Relaxed structures: Fm-3m Cu(100) on Fm-3m HfN(100)

8 cells of Cu(100) on 5 of HfN(100), with [010] along [01-3]; the film is strained by +0.0% and +0.0% in the plane and +0.1% along its normal. The learned potential PET-MAD placed the film on the substrate, for up to three pairs of terminations. DFT then relaxed up to 6 Å on each side of the interface, with the rest of the substrate held and the rest of the film rigid, and the same atoms of each slab alone.

The interface (Cu56Hf30N30), relaxed in r2SCAN+rVV10:
116
Lattice="3.192 6.3839 0 -6.3839 3.192 0 0 0 38.4" pbc="T T F"
N -6.377 3.192 7.005
N -3.185 3.192 7.005
N 0.007 3.192 7.005
N -3.185 6.384 7.005
N 0.007 6.384 7.005
Hf -1.591 1.596 7.207
Hf -4.783 4.788 7.207
Hf -1.591 4.788 7.207
Hf 1.601 4.788 7.207
Hf -1.591 7.98 7.207
N -1.592 1.595 9.345
N -4.784 4.787 9.345
N -1.592 4.787 9.345
N 1.6 4.787 9.345
N -1.592 7.979 9.345
Hf -6.382 3.191 9.366
Hf -3.19 3.191 9.366
Hf 0.002 3.191 9.366
Hf -3.19 6.383 9.366
Hf 0.002 6.383 9.366
N 0 0 11.618
Hf -1.596 1.596 11.618
N -3.192 3.192 11.618
N 0 3.192 11.618
Hf -4.788 4.788 11.618
Hf -1.596 4.788 11.618
Hf 1.596 4.788 11.618
N -3.192 6.384 11.618
N 0 6.384 11.618
Hf -1.596 7.98 11.618
N -1.596 7.98 13.837
Hf 0.001 0 13.899
N -1.597 1.596 13.855
Hf -3.192 3.191 13.899
Hf 0 3.192 13.905
N -4.787 4.787 13.854
N -1.597 4.789 13.854
N 1.597 4.789 13.854
Hf -3.192 6.385 13.899
Hf -0.001 6.384 13.899
Hf -1.593 1.59 16.138
Hf -4.783 4.79 16.138
Hf -1.601 4.785 16.138
Hf 1.593 4.793 16.138
Hf -1.596 7.98 16.125
N 0.001 0.001 16.224
N -3.191 3.191 16.224
N 0 3.192 16.225
N -3.193 6.384 16.224
N -0.001 6.383 16.224
N -1.582 1.581 18.33
N -4.773 4.801 18.33
N -1.611 4.774 18.33
N 1.582 4.802 18.33
N -1.596 7.98 18.267
Hf -6.36 3.195 18.542
Hf -3.189 3.168 18.542
Hf 0 3.191 18.494
Hf -3.195 6.408 18.542
Hf -0.024 6.38 18.543
Cu -1.181 1.686 20.609
Cu -1.504 4.368 20.611
Cu 1.177 4.693 20.613
Cu -4.881 5.201 20.61
Cu -3.807 3.047 21.066
Cu -2.577 6.521 21.066
Cu -0.141 6.995 21.067
Cu -3.051 8.957 21.065
Cu -0.001 3.187 22.34
Cu -2.307 2.372 22.722
Cu -5.568 4.073 22.721
Cu -3.192 4.784 22.658
Cu -0.815 5.494 22.722
Cu 1.596 6.38 22.659
Cu -4.078 7.195 22.722
Cu -1.596 7.976 22.815
Cu -0.774 1.611 24.465
Cu -3.97 3.209 24.477
Cu -1.576 3.962 24.465
Cu 0.775 4.764 24.466
Cu -4.808 5.605 24.465
Cu -2.414 6.358 24.477
Cu 0.021 7.158 24.477
Cu -3.213 8.793 24.477
Cu -2.394 2.39 26.248
Cu 0 3.188 26.248
Cu -5.586 3.986 26.248
Cu -3.192 4.784 26.248
Cu -0.798 5.582 26.248
Cu 1.596 6.38 26.248
Cu -3.99 7.178 26.248
Cu -1.596 7.976 26.248
Cu -0.797 1.593 28.002
Cu -3.989 3.189 28.002
Cu -1.595 3.987 28.002
Cu 0.799 4.785 28.002
Cu -4.787 5.583 28.002
Cu -2.393 6.381 28.002
Cu 0.001 7.179 28.002
Cu -3.191 8.775 28.002
Cu -2.395 2.389 29.78
Cu -0.001 3.187 29.78
Cu -5.587 3.985 29.78
Cu -3.193 4.783 29.78
Cu -0.799 5.581 29.78
Cu 1.595 6.379 29.78
Cu -3.991 7.177 29.78
Cu -1.597 7.975 29.78
Cu -0.8 1.592 31.499
Cu -3.992 3.188 31.499
Cu -1.598 3.986 31.499
Cu 0.796 4.784 31.499
Cu -4.79 5.582 31.499
Cu -2.396 6.38 31.499
Cu -0.002 7.178 31.499
Cu -3.194 8.774 31.499

The strained slab of Fm-3m Cu(100) alone (Cu56), relaxed in r2SCAN+rVV10:
56
Lattice="3.192 6.3839 0 -6.3839 3.192 0 0 0 24" pbc="T T F"
Cu -0.796 1.589 6.659
Cu -3.986 3.185 6.658
Cu -1.592 3.983 6.659
Cu 0.801 4.781 6.659
Cu -4.786 5.579 6.659
Cu -2.392 6.376 6.658
Cu 0.002 7.174 6.659
Cu -3.189 8.771 6.659
Cu -2.391 2.387 8.402
Cu 0.003 3.185 8.402
Cu -5.583 3.982 8.401
Cu -3.189 4.781 8.401
Cu -0.795 5.579 8.402
Cu 1.599 6.377 8.402
Cu -3.987 7.175 8.401
Cu -1.593 7.972 8.402
Cu -0.795 1.589 10.209
Cu -3.987 3.185 10.209
Cu -1.593 3.983 10.209
Cu 0.801 4.78 10.209
Cu -4.785 5.579 10.209
Cu -2.391 6.377 10.209
Cu 0.003 7.175 10.209
Cu -3.189 8.771 10.209
Cu -2.39 2.387 12.001
Cu 0.004 3.185 12.001
Cu -5.582 3.983 12.001
Cu -3.188 4.781 12.001
Cu -0.794 5.579 12.001
Cu 1.6 6.377 12.001
Cu -3.986 7.175 12.001
Cu -1.592 7.973 12.001
Cu -0.794 1.59 13.755
Cu -3.986 3.186 13.755
Cu -1.592 3.984 13.755
Cu 0.802 4.782 13.755
Cu -4.784 5.58 13.755
Cu -2.39 6.378 13.755
Cu 0.004 7.176 13.755
Cu -3.188 8.772 13.755
Cu -2.392 2.386 15.533
Cu 0.002 3.184 15.533
Cu -5.584 3.982 15.533
Cu -3.19 4.78 15.533
Cu -0.796 5.578 15.533
Cu 1.598 6.376 15.533
Cu -3.988 7.174 15.533
Cu -1.594 7.972 15.533
Cu -0.796 1.589 17.252
Cu -3.988 3.185 17.252
Cu -1.594 3.983 17.252
Cu 0.8 4.781 17.252
Cu -4.786 5.579 17.252
Cu -2.392 6.377 17.252
Cu 0.002 7.175 17.252
Cu -3.19 8.771 17.252
